Relaxed structures from a DFT study of an adlayer of CH3C on Al/Ni-terminated NiAl(110)

They can include metastable forms and reference structures, such as a clean host or a free molecule. Learned potentials proposed many of the starting structures, and made any amorphous part.

A slab (Al32C2H3Ni32), relaxed in rev-vdW-DF2 with the first 32 atoms held:
69
Lattice="9.9787 0 0 -3.3262 9.408 0 0 0 22.5" pbc="T T F"
Ni 0 0 6
Al 2.495 0 6
Ni 4.989 0 6
Al 7.484 0 6
Al -0.832 2.352 6
Ni 1.663 2.352 6
Al 4.158 2.352 6
Ni 6.652 2.352 6
Ni -1.663 4.704 6
Al 0.832 4.704 6
Ni 3.326 4.704 6
Al 5.821 4.704 6
Al -2.495 7.056 6
Ni 0 7.056 6
Al 2.495 7.056 6
Ni 4.989 7.056 6
Al 0.832 1.176 8.037
Ni 3.326 1.176 8.037
Al 5.821 1.176 8.037
Ni 8.316 1.176 8.037
Ni 0 3.528 8.037
Al 2.495 3.528 8.037
Ni 4.989 3.528 8.037
Al 7.484 3.528 8.037
Al -0.832 5.88 8.037
Ni 1.663 5.88 8.037
Al 4.158 5.88 8.037
Ni 6.653 5.88 8.037
Ni -1.663 8.232 8.037
Al 0.832 8.232 8.037
Ni 3.326 8.232 8.037
Al 5.821 8.232 8.037
Ni 4.976 0.009 10.023
Al 7.483 -0.001 10.039
Al 9.141 2.344 10.046
Al 4.15 2.358 10.04
Ni 6.64 2.361 10.023
Ni 3.306 4.692 10.048
Ni -0.005 7.033 10.049
Ni 5.001 7.047 10.023
Al -2.487 7.051 10.04
Ni -3.314 9.4 10.023
Al 2.494 0.001 10.066
Ni 1.666 2.378 10.052
Ni -1.64 4.716 10.053
Al 0.832 4.705 10.105
Al 5.822 4.704 10.066
Al 2.498 7.061 10.051
Ni 8.292 1.143 11.969
Ni 3.313 1.232 11.98
Ni 4.935 3.522 11.979
Ni 6.708 5.887 11.98
Ni -1.651 8.18 11.979
Ni 3.349 8.265 11.971
Ni -0.159 3.303 12.145
Al 0.836 1.102 12.17
Al 5.811 1.184 12.167
Al 7.413 3.508 12.169
Al 2.423 3.582 12.18
Al -0.758 5.832 12.182
Al 4.232 5.901 12.167
Ni 1.824 6.106 12.158
Al 5.831 8.225 12.167
Al 0.826 8.309 12.166
C 0.828 4.702 13.072
C 0.841 4.712 14.607
H 1.337 3.817 15.022
H -0.18 4.732 15.027
H 1.376 5.594 15

A slab (Al32C4H6Ni32), relaxed in rev-vdW-DF2 with the first 32 atoms held:
74
Lattice="9.9787 0 0 -3.3262 9.408 0 0 0 22.5" pbc="T T F"
Ni 0 0 6
Al 2.495 0 6
Ni 4.989 0 6
Al 7.484 0 6
Al -0.832 2.352 6
Ni 1.663 2.352 6
Al 4.158 2.352 6
Ni 6.652 2.352 6
Ni -1.663 4.704 6
Al 0.832 4.704 6
Ni 3.326 4.704 6
Al 5.821 4.704 6
Al -2.495 7.056 6
Ni 0 7.056 6
Al 2.495 7.056 6
Ni 4.989 7.056 6
Al 0.832 1.176 8.037
Ni 3.326 1.176 8.037
Al 5.821 1.176 8.037
Ni 8.316 1.176 8.037
Ni 0 3.528 8.037
Al 2.495 3.528 8.037
Ni 4.989 3.528 8.037
Al 7.484 3.528 8.037
Al -0.832 5.88 8.037
Ni 1.663 5.88 8.037
Al 4.158 5.88 8.037
Ni 6.653 5.88 8.037
Ni -1.663 8.232 8.037
Al 0.832 8.232 8.037
Ni 3.326 8.232 8.037
Al 5.821 8.232 8.037
Ni -0.01 0.033 10.04
Al 2.482 0.009 10.028
Ni 1.628 2.351 10.04
Ni 3.361 4.705 10.04
Al 2.507 7.048 10.028
Ni 5 7.023 10.04
Ni 0.009 7.069 10.01
Ni 1.654 9.395 10.01
Al 4.15 2.339 10.051
Ni 6.671 2.379 10.076
Al 9.129 2.365 10.102
Al 0.839 4.718 10.051
Al 5.839 4.691 10.102
Ni 8.297 4.677 10.076
Al -2.485 7.067 10.051
Al 4.148 9.397 10.051
Ni 3.245 1.149 11.971
Ni 1.744 5.908 11.971
Ni 3.327 8.147 11.971
Ni -1.665 8.318 11.971
Ni 8.15 0.999 12.135
Ni 4.876 3.313 12.134
Ni 0.112 3.744 12.133
Ni 6.817 6.058 12.135
Al 5.743 1.067 12.166
Al 0.728 1.25 12.18
Al 2.494 3.528 12.171
Al 7.484 3.528 12.211
Al 4.261 5.807 12.181
Al -0.755 5.99 12.165
Al 0.831 8.232 12.166
Al 5.821 8.232 12.171
C 9.072 2.406 13.099
C 5.896 4.65 13.099
C 9.122 2.371 14.631
C 5.849 4.685 14.631
H 0.007 1.793 15.006
H 4.985 5.261 15.008
H 8.218 1.903 15.056
H -0.769 3.385 15.058
H 5.764 3.671 15.058
H 6.753 5.155 15.055

A slab (Al32C4H6Ni32), relaxed in rev-vdW-DF2 with the first 32 atoms held:
74
Lattice="9.9787 0 0 -3.3262 9.408 0 0 0 22.5" pbc="T T F"
Ni 0 0 6
Al 2.495 0 6
Ni 4.989 0 6
Al 7.484 0 6
Al -0.832 2.352 6
Ni 1.663 2.352 6
Al 4.158 2.352 6
Ni 6.652 2.352 6
Ni -1.663 4.704 6
Al 0.832 4.704 6
Ni 3.326 4.704 6
Al 5.821 4.704 6
Al -2.495 7.056 6
Ni 0 7.056 6
Al 2.495 7.056 6
Ni 4.989 7.056 6
Al 0.832 1.176 8.037
Ni 3.326 1.176 8.037
Al 5.821 1.176 8.037
Ni 8.316 1.176 8.037
Ni 0 3.528 8.037
Al 2.495 3.528 8.037
Ni 4.989 3.528 8.037
Al 7.484 3.528 8.037
Al -0.832 5.88 8.037
Ni 1.663 5.88 8.037
Al 4.158 5.88 8.037
Ni 6.653 5.88 8.037
Ni -1.663 8.232 8.037
Al 0.832 8.232 8.037
Ni 3.326 8.232 8.037
Al 5.821 8.232 8.037
Ni 0 0 10.015
Al 7.482 0.007 10.042
Ni 6.62 2.345 10.041
Al -0.832 2.352 10.04
Ni 1.692 2.36 10.036
Ni -1.663 4.704 10.014
Al 0.834 4.698 10.042
Al 5.82 4.711 10.04
Ni 4.96 7.049 10.037
Al -2.494 7.056 10.04
Ni 0.032 7.064 10.04
Al -0.829 9.403 10.045
Al 4.158 2.35 10.099
Ni 3.327 4.702 10.078
Al 2.495 7.056 10.099
Ni 1.664 9.407 10.085
Ni 8.297 1.218 11.967
Ni 0.019 3.485 11.967
Ni 6.633 5.922 11.966
Ni -1.645 8.189 11.968
Ni 5.099 3.792 12.141
Ni 1.556 5.612 12.148
Ni 3.443 8.488 12.145
Ni 3.212 0.916 12.152
Al 0.791 1.141 12.165
Al 5.762 1.296 12.188
Al 2.558 3.402 12.182
Al 7.524 3.562 12.163
Al -0.871 5.845 12.162
Al 4.094 6.002 12.181
Al 0.891 8.107 12.189
Al 5.862 8.265 12.166
C 4.165 2.352 13.088
C 2.49 7.057 13.087
C 4.14 2.356 14.623
C 2.514 7.046 14.623
H 3.782 1.393 15.024
H 5.143 2.542 15.046
H 3.476 3.141 15.025
H 3.379 6.487 15.02
H 1.608 6.573 15.039
H 2.578 8.068 15.036

A slab (Al32C4H6Ni32), relaxed in rev-vdW-DF2 with the first 32 atoms held:
74
Lattice="9.9787 0 0 -3.3262 9.408 0 0 0 22.5" pbc="T T F"
Ni 0 0 6
Al 2.495 0 6
Ni 4.989 0 6
Al 7.484 0 6
Al -0.832 2.352 6
Ni 1.663 2.352 6
Al 4.158 2.352 6
Ni 6.652 2.352 6
Ni -1.663 4.704 6
Al 0.832 4.704 6
Ni 3.326 4.704 6
Al 5.821 4.704 6
Al -2.495 7.056 6
Ni 0 7.056 6
Al 2.495 7.056 6
Ni 4.989 7.056 6
Al 0.832 1.176 8.037
Ni 3.326 1.176 8.037
Al 5.821 1.176 8.037
Ni 8.316 1.176 8.037
Ni 0 3.528 8.037
Al 2.495 3.528 8.037
Ni 4.989 3.528 8.037
Al 7.484 3.528 8.037
Al -0.832 5.88 8.037
Ni 1.663 5.88 8.037
Al 4.158 5.88 8.037
Ni 6.653 5.88 8.037
Ni -1.663 8.232 8.037
Al 0.832 8.232 8.037
Ni 3.326 8.232 8.037
Al 5.821 8.232 8.037
Al 2.495 0 10.04
Ni 5.021 0.007 10.04
Al 4.16 2.346 10.042
Al -0.834 2.358 10.043
Ni 1.663 2.352 10.015
Al 0.831 4.704 10.04
Ni 3.356 4.712 10.037
Ni 8.284 4.697 10.04
Al 2.496 7.05 10.041
Al -2.497 7.062 10.042
Ni -0.001 7.056 10.014
Ni 6.623 9.401 10.036
Al 7.483 0.002 10.099
Ni 6.652 2.353 10.086
Al 5.821 4.704 10.099
Ni 4.989 7.057 10.077
Ni 3.343 1.134 11.967
Ni -0.018 3.571 11.967
Ni 1.682 5.838 11.966
Ni -1.683 8.275 11.967
Ni 8.431 1.436 12.148
Ni 4.872 3.271 12.146
Ni 6.759 6.148 12.148
Ni 3.218 7.966 12.145
Al 5.878 1.055 12.189
Al 0.872 1.211 12.166
Al 2.454 3.495 12.166
Al 7.426 3.652 12.189
Al 4.222 5.756 12.182
Al -0.792 5.916 12.162
Al 0.791 8.198 12.162
Al 5.756 8.358 12.182
C 7.477 0.003 13.087
C 5.826 4.702 13.087
C 5.804 4.713 14.623
C 4.175 9.403 14.623
H 7.667 1.006 15.032
H 5.741 3.692 15.037
H 6.71 5.187 15.037
H 4.939 5.272 15.021
H 4.98 8.761 15.021
H 3.228 9.023 15.042

A slab (Al32C4H6Ni32), relaxed in rev-vdW-DF2 with the first 32 atoms held:
74
Lattice="9.9787 0 0 -3.3262 9.408 0 0 0 22.5" pbc="T T F"
Ni 0 0 6
Al 2.495 0 6
Ni 4.989 0 6
Al 7.484 0 6
Al -0.832 2.352 6
Ni 1.663 2.352 6
Al 4.158 2.352 6
Ni 6.652 2.352 6
Ni -1.663 4.704 6
Al 0.832 4.704 6
Ni 3.326 4.704 6
Al 5.821 4.704 6
Al -2.495 7.056 6
Ni 0 7.056 6
Al 2.495 7.056 6
Ni 4.989 7.056 6
Al 0.832 1.176 8.037
Ni 3.326 1.176 8.037
Al 5.821 1.176 8.037
Ni 8.316 1.176 8.037
Ni 0 3.528 8.037
Al 2.495 3.528 8.037
Ni 4.989 3.528 8.037
Al 7.484 3.528 8.037
Al -0.832 5.88 8.037
Ni 1.663 5.88 8.037
Al 4.158 5.88 8.037
Ni 6.653 5.88 8.037
Ni -1.663 8.232 8.037
Al 0.832 8.232 8.037
Ni 3.326 8.232 8.037
Al 5.821 8.232 8.037
Ni 4.998 0.013 10.01
Ni 6.643 2.339 10.01
Ni 1.652 2.386 10.041
Al 4.146 2.361 10.027
Ni 3.292 4.703 10.04
Ni 5.023 7.057 10.04
Al 4.17 9.399 10.027
Ni 6.663 9.374 10.041
Al 2.505 0.012 10.05
Al 9.137 2.34 10.05
Ni -1.644 4.73 10.076
Al 0.814 4.717 10.102
Al 5.814 4.691 10.052
Al -2.477 7.043 10.102
Ni -0.019 7.03 10.076
Al 2.502 7.069 10.052
Ni 8.316 1.091 11.971
Ni 3.325 1.262 11.971
Ni 4.909 3.501 11.971
Ni 3.406 8.259 11.971
Ni -0.165 3.35 12.132
Ni 6.54 5.665 12.136
Ni 1.775 6.095 12.137
Ni -1.499 8.41 12.132
Al 0.831 1.176 12.172
Al 5.821 1.176 12.166
Al 7.407 3.419 12.166
Al 2.391 3.602 12.181
Al -0.832 5.88 12.21
Al 4.157 5.88 12.171
Al 5.924 8.158 12.181
Al 0.908 8.342 12.166
C 0.755 4.757 13.1
C -2.419 7.004 13.099
C 0.802 4.725 14.632
C -2.467 7.036 14.632
H 1.6 4.062 15.01
H 6.711 7.696 15.009
H -0.146 4.355 15.06
H 0.993 5.727 15.053
H 7.323 6.034 15.053
H -1.521 7.41 15.06

A slab (Al32C6H9Ni32), relaxed in rev-vdW-DF2 with the first 32 atoms held:
79
Lattice="9.9787 0 0 -3.3262 9.408 0 0 0 22.5" pbc="T T F"
Ni 0 0 6
Al 2.495 0 6
Ni 4.989 0 6
Al 7.484 0 6
Al -0.832 2.352 6
Ni 1.663 2.352 6
Al 4.158 2.352 6
Ni 6.652 2.352 6
Ni -1.663 4.704 6
Al 0.832 4.704 6
Ni 3.326 4.704 6
Al 5.821 4.704 6
Al -2.495 7.056 6
Ni 0 7.056 6
Al 2.495 7.056 6
Ni 4.989 7.056 6
Al 0.832 1.176 8.037
Ni 3.326 1.176 8.037
Al 5.821 1.176 8.037
Ni 8.316 1.176 8.037
Ni 0 3.528 8.037
Al 2.495 3.528 8.037
Ni 4.989 3.528 8.037
Al 7.484 3.528 8.037
Al -0.832 5.88 8.037
Ni 1.663 5.88 8.037
Al 4.158 5.88 8.037
Ni 6.653 5.88 8.037
Ni -1.663 8.232 8.037
Al 0.832 8.232 8.037
Ni 3.326 8.232 8.037
Al 5.821 8.232 8.037
Ni 5.029 0.009 10.045
Al 4.168 2.339 10.033
Ni 1.657 2.359 10.012
Al 0.825 4.702 10.045
Ni 3.358 4.698 10.044
Ni 0.003 7.049 10.01
Al 2.496 7.039 10.04
Al -2.491 7.06 10.03
Al -0.822 9.403 10.032
Al 7.488 -0.001 10.088
Ni 9.944 0 10.056
Ni 6.678 2.37 10.12
Al 9.145 2.35 10.072
Al 5.815 4.711 10.087
Ni 8.267 4.67 10.062
Ni 4.996 7.062 10.079
Ni 3.392 1.115 11.962
Ni 1.687 5.83 11.976
Ni -1.655 8.243 11.962
Al 0.966 1.153 12.136
Ni 4.886 3.277 12.128
Ni 0.074 3.494 12.062
Al -0.791 5.896 12.129
Ni 6.747 6.156 12.126
Ni 3.242 8.024 12.099
Al 5.92 1.062 12.185
Al 2.496 3.48 12.165
Al 7.339 3.708 12.237
Al 4.196 5.787 12.165
Al 0.814 8.177 12.158
Al 5.774 8.374 12.212
Ni 8.57 1.464 12.317
C 7.515 0.018 13.139
C 5.747 4.761 13.1
C 8.798 2.988 13.409
C 5.733 4.777 14.634
C 4.072 9.309 14.663
C -0.943 3.055 14.884
H 4.817 5.252 15.029
H 6.588 5.343 15.042
H 3.553 8.382 14.958
H 6.825 0.739 15.1
H 5.77 3.759 15.056
H -0.014 2.547 15.195
H -0.87 4.104 15.222
H 5.061 9.305 15.153
H 8.2 2.595 15.441

A slab (Al32C6H9Ni32), relaxed in rev-vdW-DF2 with the first 32 atoms held:
79
Lattice="9.9787 0 0 -3.3262 9.408 0 0 0 22.5" pbc="T T F"
Ni 0 0 6
Al 2.495 0 6
Ni 4.989 0 6
Al 7.484 0 6
Al -0.832 2.352 6
Ni 1.663 2.352 6
Al 4.158 2.352 6
Ni 6.652 2.352 6
Ni -1.663 4.704 6
Al 0.832 4.704 6
Ni 3.326 4.704 6
Al 5.821 4.704 6
Al -2.495 7.056 6
Ni 0 7.056 6
Al 2.495 7.056 6
Ni 4.989 7.056 6
Al 0.832 1.176 8.037
Ni 3.326 1.176 8.037
Al 5.821 1.176 8.037
Ni 8.316 1.176 8.037
Ni 0 3.528 8.037
Al 2.495 3.528 8.037
Ni 4.989 3.528 8.037
Al 7.484 3.528 8.037
Al -0.832 5.88 8.037
Ni 1.663 5.88 8.037
Al 4.158 5.88 8.037
Ni 6.653 5.88 8.037
Ni -1.663 8.232 8.037
Al 0.832 8.232 8.037
Ni 3.326 8.232 8.037
Al 5.821 8.232 8.037
Ni 1.658 2.321 10.035
Al 4.164 2.343 10.031
Ni 3.326 4.697 10.018
Al 5.809 4.718 10.031
Ni 8.288 4.676 10.038
Al 2.489 7.047 10.038
Al -2.494 7.056 10.023
Ni 0.003 7.07 10.038
Ni 4.99 7.098 10.042
Ni 0.004 0.007 10.093
Ni 5.01 0.005 10.079
Al 7.495 0.005 10.089
Ni 6.676 2.349 10.073
Al 9.149 2.34 10.087
Al 0.825 4.691 10.053
Al -0.809 9.396 10.078
Ni 5.007 3.517 11.945
Ni 6.61 5.934 11.946
Ni 1.637 5.881 11.974
Ni 0.147 3.438 12.063
Al -0.828 5.807 12.134
Ni -1.833 8.013 12.129
Ni 3.172 8.082 12.089
Al 1.066 1.094 12.152
Al 5.994 1.156 12.181
Ni 3.578 1.347 12.154
Al 2.558 3.569 12.162
Al 7.384 3.656 12.226
Al 4.146 5.847 12.152
Al 0.734 8.228 12.176
Al 5.71 8.282 12.203
Ni 8.684 1.419 12.357
C 7.521 0.038 13.13
C -0.772 9.365 13.094
C 8.833 2.998 13.41
C -0.773 9.364 14.628
C 4.059 9.315 14.653
C -0.906 3.088 14.885
H 3.466 8.427 14.931
H 3.024 0.868 15.033
H -0.22 8.501 15.041
H -1.797 9.308 15.039
H 6.873 0.781 15.095
H 0.057 2.65 15.195
H -0.911 4.141 15.219
H 5.039 9.227 15.153
H 8.272 2.572 15.445

A slab (Al32C6H9Ni32), relaxed in rev-vdW-DF2 with the first 32 atoms held:
79
Lattice="9.9787 0 0 -3.3262 9.408 0 0 0 22.5" pbc="T T F"
Ni 0 0 6
Al 2.495 0 6
Ni 4.989 0 6
Al 7.484 0 6
Al -0.832 2.352 6
Ni 1.663 2.352 6
Al 4.158 2.352 6
Ni 6.652 2.352 6
Ni -1.663 4.704 6
Al 0.832 4.704 6
Ni 3.326 4.704 6
Al 5.821 4.704 6
Al -2.495 7.056 6
Ni 0 7.056 6
Al 2.495 7.056 6
Ni 4.989 7.056 6
Al 0.832 1.176 8.037
Ni 3.326 1.176 8.037
Al 5.821 1.176 8.037
Ni 8.316 1.176 8.037
Ni 0 3.528 8.037
Al 2.495 3.528 8.037
Ni 4.989 3.528 8.037
Al 7.484 3.528 8.037
Al -0.832 5.88 8.037
Ni 1.663 5.88 8.037
Al 4.158 5.88 8.037
Ni 6.653 5.88 8.037
Ni -1.663 8.232 8.037
Al 0.832 8.232 8.037
Ni 3.326 8.232 8.037
Al 5.821 8.232 8.037
Al 2.485 0.005 10.032
Al 4.154 2.349 10.031
Al -0.833 2.369 10.04
Ni 1.661 2.359 10.01
Al 0.838 4.706 10.045
Ni 8.284 4.71 10.044
Ni 0.006 7.049 10.012
Al 7.474 7.069 10.033
Ni 6.613 9.399 10.045
Ni 5.024 0 10.056
Al 7.48 0.001 10.088
Ni 6.646 2.346 10.079
Ni 3.375 4.738 10.062
Al 5.827 4.697 10.087
Ni 4.963 7.037 10.12
Al 2.497 7.058 10.072
Ni 3.318 1.165 11.962
Ni -0.024 3.578 11.976
Ni -1.728 8.293 11.962
Ni 8.4 1.383 12.099
Ni 4.894 3.252 12.127
Al 2.454 3.512 12.129
Ni 1.589 5.914 12.062
Ni 6.756 6.132 12.128
Al 0.698 8.255 12.136
Al 5.868 1.033 12.212
Al 0.849 1.231 12.158
Al 7.446 3.62 12.165
Al 4.304 5.7 12.237
Al -0.833 5.928 12.165
Al 5.721 8.345 12.185
Ni 3.072 7.943 12.318
C 5.895 4.647 13.1
C 4.126 9.39 13.139
C 2.844 6.418 13.409
C 5.909 4.63 14.633
C 7.569 0.098 14.663
C 2.605 6.349 14.884
H 8.084 1.028 14.959
H 5.079 4.026 15.04
H 6.845 4.197 15.029
H 5.825 5.645 15.058
H 4.819 8.671 15.1
H 6.58 0.098 15.153
H 2.545 5.3 15.223
H 1.67 6.846 15.193
H 3.434 6.821 15.441

A slab (Al32C6H9Ni32), relaxed in rev-vdW-DF2 with the first 32 atoms held:
79
Lattice="9.9787 0 0 -3.3262 9.408 0 0 0 22.5" pbc="T T F"
Ni 0 0 6
Al 2.495 0 6
Ni 4.989 0 6
Al 7.484 0 6
Al -0.832 2.352 6
Ni 1.663 2.352 6
Al 4.158 2.352 6
Ni 6.652 2.352 6
Ni -1.663 4.704 6
Al 0.832 4.704 6
Ni 3.326 4.704 6
Al 5.821 4.704 6
Al -2.495 7.056 6
Ni 0 7.056 6
Al 2.495 7.056 6
Ni 4.989 7.056 6
Al 0.832 1.176 8.037
Ni 3.326 1.176 8.037
Al 5.821 1.176 8.037
Ni 8.316 1.176 8.037
Ni 0 3.528 8.037
Al 2.495 3.528 8.037
Ni 4.989 3.528 8.037
Al 7.484 3.528 8.037
Al -0.832 5.88 8.037
Ni 1.663 5.88 8.037
Al 4.158 5.88 8.037
Ni 6.653 5.88 8.037
Ni -1.663 8.232 8.037
Al 0.832 8.232 8.037
Ni 3.326 8.232 8.037
Al 5.821 8.232 8.037
Ni 9.933 0.011 10.049
Ni -1.656 4.721 10.004
Al 0.841 4.698 10.041
Al 5.826 4.724 10.038
Ni -0.015 7.045 10.002
Ni 4.964 7.097 10.05
Al 7.459 7.075 10.019
Al -0.847 9.399 10.042
Ni 5.003 0.007 10.093
Al 7.459 0.019 10.099
Al 4.192 2.326 10.086
Ni 6.648 2.337 10.094
Al -0.81 2.381 10.056
Ni 1.722 2.376 10.069
Ni 3.325 4.638 10.072
Al 2.474 7.023 10.055
Ni 6.61 5.989 11.969
Ni -1.778 8.237 11.97
Ni 3.228 0.958 12.112
Al 0.829 1.197 12.146
Ni 8.426 1.408 12.132
Ni 0.029 3.666 12.099
Ni 5.161 3.694 12.101
Ni 1.542 5.803 12.102
Al -0.93 5.95 12.134
Al 4.139 5.875 12.146
Ni 3.146 8.049 12.125
Al 5.839 1.161 12.212
Al 7.543 3.659 12.173
Al 0.731 8.13 12.172
Al 5.69 8.326 12.186
Al 2.704 3.379 12.25
C 7.403 0.055 13.112
C 4.299 2.257 13.122
C 1.338 4.341 13.329
C 7.461 0.012 14.643
C 4.298 2.261 14.655
C 1.136 4.478 14.809
H 4.933 8.752 15.013
H 7.659 1.01 15.071
H 3.964 1.291 15.062
H 5.305 2.465 15.059
H 3.632 3.034 15.072
H 0.236 5.058 15.074
H 3.188 9.051 15.076
H 1.039 3.486 15.286
H 2 4.983 15.278

A slab (Al32C8H12Ni32), relaxed in rev-vdW-DF2 with the first 32 atoms held:
84
Lattice="9.9787 0 0 -3.3262 9.408 0 0 0 22.5" pbc="T T F"
Ni 0 0 6
Al 2.495 0 6
Ni 4.989 0 6
Al 7.484 0 6
Al -0.832 2.352 6
Ni 1.663 2.352 6
Al 4.158 2.352 6
Ni 6.652 2.352 6
Ni -1.663 4.704 6
Al 0.832 4.704 6
Ni 3.326 4.704 6
Al 5.821 4.704 6
Al -2.495 7.056 6
Ni 0 7.056 6
Al 2.495 7.056 6
Ni 4.989 7.056 6
Al 0.832 1.176 8.037
Ni 3.326 1.176 8.037
Al 5.821 1.176 8.037
Ni 8.316 1.176 8.037
Ni 0 3.528 8.037
Al 2.495 3.528 8.037
Ni 4.989 3.528 8.037
Al 7.484 3.528 8.037
Al -0.832 5.88 8.037
Ni 1.663 5.88 8.037
Al 4.158 5.88 8.037
Ni 6.653 5.88 8.037
Ni -1.663 8.232 8.037
Al 0.832 8.232 8.037
Ni 3.326 8.232 8.037
Al 5.821 8.232 8.037
Al 2.503 0.005 10.045
Al -0.832 2.358 10.026
Ni 1.685 2.37 10.023
Ni -0.014 7.038 10.026
Al -2.492 7.064 10.029
Al 2.49 7.059 10.019
Ni 6.631 9.397 10.033
Ni 5.034 0.044 10.051
Ni 6.63 2.335 10.106
Al 4.163 2.362 10.079
Al 0.818 4.709 10.069
Ni 3.336 4.692 10.088
Al 5.817 4.703 10.078
Ni 8.297 4.703 10.071
Ni 4.99 7.043 10.069
Al 4.168 9.398 10.072
Ni -1.664 8.24 11.97
Al 0.81 1.165 12.138
Ni 3.222 1.233 12.064
Ni 8.368 1.363 12.093
Ni -0.204 3.422 12.117
Ni 1.81 6.019 12.093
Ni 6.785 6.062 12.084
Ni 3.285 8.014 12.097
Al 0.805 8.256 12.108
Al 5.944 1.012 12.234
Al 2.293 3.581 12.152
Al 7.324 3.605 12.177
Al 4.268 5.764 12.198
Al -0.752 5.896 12.181
Al 5.808 8.296 12.168
Ni 4.661 3.256 12.352
C 0.781 4.744 13.12
C 5.793 4.671 13.143
C 4.237 9.348 13.122
C 4.491 1.709 13.418
C 0.788 4.738 14.65
C 5.921 4.806 14.666
C 4.245 9.332 14.651
C 4.257 1.609 14.892
H 6.488 5.711 14.944
H 5.228 9.02 15.045
H 7.365 0.921 15.076
H 0.178 3.913 15.056
H 6.455 3.948 15.113
H 1.81 4.627 15.056
H 0.388 5.68 15.063
H 3.496 8.63 15.056
H 4.325 0.56 15.231
H 3.269 1.989 15.201
H 4.937 4.868 15.163
H 5.022 2.177 15.452

A slab (Al32C8H12Ni32), relaxed in rev-vdW-DF2 with the first 32 atoms held:
84
Lattice="9.9787 0 0 -3.3262 9.408 0 0 0 22.5" pbc="T T F"
Ni 0 0 6
Al 2.495 0 6
Ni 4.989 0 6
Al 7.484 0 6
Al -0.832 2.352 6
Ni 1.663 2.352 6
Al 4.158 2.352 6
Ni 6.652 2.352 6
Ni -1.663 4.704 6
Al 0.832 4.704 6
Ni 3.326 4.704 6
Al 5.821 4.704 6
Al -2.495 7.056 6
Ni 0 7.056 6
Al 2.495 7.056 6
Ni 4.989 7.056 6
Al 0.832 1.176 8.037
Ni 3.326 1.176 8.037
Al 5.821 1.176 8.037
Ni 8.316 1.176 8.037
Ni 0 3.528 8.037
Al 2.495 3.528 8.037
Ni 4.989 3.528 8.037
Al 7.484 3.528 8.037
Al -0.832 5.88 8.037
Ni 1.663 5.88 8.037
Al 4.158 5.88 8.037
Ni 6.653 5.88 8.037
Ni -1.663 8.232 8.037
Al 0.832 8.232 8.037
Ni 3.326 8.232 8.037
Al 5.821 8.232 8.037
Ni 0.017 0.023 10.024
Al 2.499 0.002 10.019
Al 5.82 4.699 10.02
Ni 4.974 7.032 10.024
Al 7.478 7.06 10.031
Al 4.162 9.405 9.99
Al 4.165 2.347 10.07
Al -0.821 2.358 10.083
Ni 1.659 2.354 10.092
Ni 6.656 2.363 10.057
Ni -1.65 4.704 10.073
Al 0.837 4.7 10.107
Ni 3.323 4.707 10.091
Ni 0.004 7.044 10.073
Al 2.492 7.044 10.084
Ni 1.654 9.402 10.058
Ni 6.627 5.871 11.948
Ni -1.663 8.259 11.947
Ni 8.151 1.041 12.035
Ni 3.398 8.433 12.035
Ni 3.19 0.906 12.137
Al 5.712 1.253 12.145
Ni 5.199 3.746 12.139
Al 5.852 8.21 12.117
Al 0.738 1.164 12.202
Al 2.685 3.394 12.156
Al 7.617 3.496 12.181
Al -0.949 5.963 12.213
Al 4.138 5.973 12.202
Al 0.906 8.117 12.182
Ni 0.266 3.606 12.273
Ni 1.678 5.605 12.273
C 4.198 2.322 13.093
C 9.136 2.282 13.142
C 2.557 7.09 13.142
C 0.304 5.077 13.468
C 8.961 2.066 14.647
C 4.217 2.311 14.627
C 2.703 7.327 14.647
H 8.569 1.057 14.864
H 3.522 8.034 14.864
H 5.022 1.671 15.033
H 3.268 1.928 15.042
H 4.377 3.324 15.037
C 0.347 5.048 14.96
H 8.243 2.778 15.091
H 1.791 7.765 15.091
H -0.067 2.175 15.196
H 2.918 6.394 15.195
H 1.186 4.455 15.365
H -0.587 4.628 15.368
H 0.43 6.068 15.368

A slab (Al32C8H12Ni32), relaxed in rev-vdW-DF2 with the first 32 atoms held:
84
Lattice="9.9787 0 0 -3.3262 9.408 0 0 0 22.5" pbc="T T F"
Ni 0 0 6
Al 2.495 0 6
Ni 4.989 0 6
Al 7.484 0 6
Al -0.832 2.352 6
Ni 1.663 2.352 6
Al 4.158 2.352 6
Ni 6.652 2.352 6
Ni -1.663 4.704 6
Al 0.832 4.704 6
Ni 3.326 4.704 6
Al 5.821 4.704 6
Al -2.495 7.056 6
Ni 0 7.056 6
Al 2.495 7.056 6
Ni 4.989 7.056 6
Al 0.832 1.176 8.037
Ni 3.326 1.176 8.037
Al 5.821 1.176 8.037
Ni 8.316 1.176 8.037
Ni 0 3.528 8.037
Al 2.495 3.528 8.037
Ni 4.989 3.528 8.037
Al 7.484 3.528 8.037
Al -0.832 5.88 8.037
Ni 1.663 5.88 8.037
Al 4.158 5.88 8.037
Ni 6.653 5.88 8.037
Ni -1.663 8.232 8.037
Al 0.832 8.232 8.037
Ni 3.326 8.232 8.037
Al 5.821 8.232 8.037
Ni 1.649 2.334 10.026
Al -0.829 2.36 10.029
Al 4.153 2.355 10.019
Al 0.84 4.709 10.045
Ni 8.294 4.693 10.033
Al -2.495 7.061 10.026
Ni 0.022 7.074 10.023
Al 2.481 0.005 10.069
Ni 6.653 2.338 10.07
Ni 3.371 4.748 10.052
Al 5.831 4.694 10.072
Ni 4.967 7.039 10.106
Al 2.5 7.066 10.079
Ni 1.673 9.396 10.088
Al 4.154 9.407 10.078
Ni 6.633 9.407 10.07
Ni -0.001 3.535 11.97
Ni 3.472 1.315 12.093
Ni 8.449 1.358 12.084
Ni 4.948 3.31 12.097
Al 2.468 3.552 12.108
Al -0.853 5.869 12.137
Ni 1.559 5.937 12.064
Ni 6.705 6.068 12.093
Ni -1.867 8.127 12.117
Al 5.931 1.06 12.198
Al 0.911 1.191 12.18
Al 7.471 3.592 12.169
Al 4.28 5.716 12.233
Al 0.631 8.284 12.153
Al 5.661 8.309 12.177
Ni 2.998 7.96 12.352
C 2.445 0.039 13.12
C 5.901 4.644 13.123
C 4.13 9.375 13.143
C 2.828 6.412 13.418
C 2.45 0.035 14.65
C 7.584 0.101 14.665
C 5.906 4.629 14.652
H 8.142 1.012 14.945
C 2.593 6.314 14.892
H 6.897 4.342 15.047
H 2.002 0.956 15.062
H 5.174 3.909 15.056
H 5.675 5.622 15.076
H -1.446 8.589 15.056
H 4.801 8.656 15.112
H 0.149 9.384 15.057
H 6.599 0.152 15.164
H 2.666 5.265 15.233
H 1.603 6.689 15.199
H 3.354 6.887 15.452
